Relaxed point defects in Sr11BaFe8O24 (Cm)

Each is one defect in a periodic cell, named by the atoms that it adds and removes. Nearby atoms may have rearranged, and its site needn't be the most stable one. Unless it was free, the lattice is the bulk crystal's, which may come from another functional.

One interstitial O atom (Ba2Fe16O49Sr22, net moment 0.7 μB), relaxed in r2SCAN+U with the lattice free:
89
Lattice="0.0001 -7.8191 -0.0006 -10.2687 1.9549 -0.0083 -7.2954 9.7726 -15.3134" pbc="T T T"
Sr -7.283 2.015 -15.25
Sr -7.285 5.802 -15.251
O -15.794 5.856 -15.048
O -15.911 9.78 -14.983
Ba -13.916 3.921 -14.614
Ba -13.96 7.811 -14.627
O -11.498 7.815 -14.161
O -11.352 3.912 -14.128
Fe -9.528 3.912 -13.767
Fe -9.659 7.818 -13.794
O -9.435 1.831 -13.75
O -9.432 5.987 -13.749
O -7.768 3.91 -13.422
O -16.186 3.844 -13.04
Fe -16.024 5.861 -13.008
O -16.186 7.887 -13.035
Fe -15.895 9.778 -12.974
O -14.095 5.853 -12.572
O -14.036 1.968 -12.534
Sr -11.578 1.95 -12.162
Sr -11.604 5.867 -12.165
O -9.886 3.911 -11.874
O -9.675 7.82 -11.841
Sr -8.013 2.019 -11.539
Sr -8.014 5.802 -11.54
O -6.415 0.002 -11.172
O -6.289 3.91 -11.08
Sr -14.733 3.931 -10.791
Sr -14.723 7.797 -10.8
O -12.266 7.808 -10.329
O -12.322 3.923 -10.242
Fe -10.411 -0.003 -9.969
O -10.065 1.967 -9.929
Fe -10.464 3.914 -9.939
O -10.055 5.853 -9.927
Fe -6.393 -0.003 -9.19
O -6.737 1.952 -9.245
O -6.748 5.869 -9.249
Fe -6.372 3.914 -9.148
O -4.535 -0.012 -8.803
O -4.522 3.923 -8.729
Sr -12.376 1.951 -8.36
Sr -12.368 5.869 -8.347
O -10.447 0.001 -8.001
O -10.446 3.91 -7.982
Sr -8.775 1.954 -7.673
Sr -8.776 5.867 -7.671
O -7.133 0 -7.347
O -7.154 3.911 -7.339
Sr -5.206 -1.948 -6.974
Sr -5.207 1.95 -6.975
O -13.037 0.012 -6.505
O -13.041 3.898 -6.505
O -10.843 -1.949 -6.085
Fe -11.181 0.004 -6.149
O -10.828 1.951 -6.083
Fe -11.185 3.907 -6.15
O -7.482 -1.949 -5.439
Fe -7.132 -0.002 -5.374
O -7.465 1.95 -5.438
Fe -7.131 3.913 -5.372
O -5.268 -3.895 -5.017
O -5.267 -0.013 -5.015
Sr -2.843 -3.905 -4.537
Sr -2.841 -0.004 -4.538
O -11.199 0.001 -4.157
O -11.192 3.91 -4.174
Sr -9.525 1.954 -3.851
Sr -9.527 -1.953 -3.85
O -7.901 -3.909 -3.559
O -7.887 0.001 -3.55
Sr -5.934 -1.948 -3.17
Sr -5.94 1.949 -3.183
O -3.504 1.949 -2.764
O -3.485 -1.947 -2.664
Fe -1.664 -5.866 -2.354
Fe -1.627 -1.952 -2.308
O -1.295 -3.92 -2.215
O -1.288 0.012 -2.213
Fe -7.857 -3.914 -1.594
O -8.259 -1.947 -1.641
Fe -7.888 0.005 -1.572
O -8.263 1.948 -1.639
O -5.968 -3.923 -1.342
O -5.999 0.014 -1.3
Sr -3.534 -3.905 -0.719
Sr -3.54 -0.001 -0.713
O -1.847 -5.863 -0.343
O -1.638 -1.955 -0.294
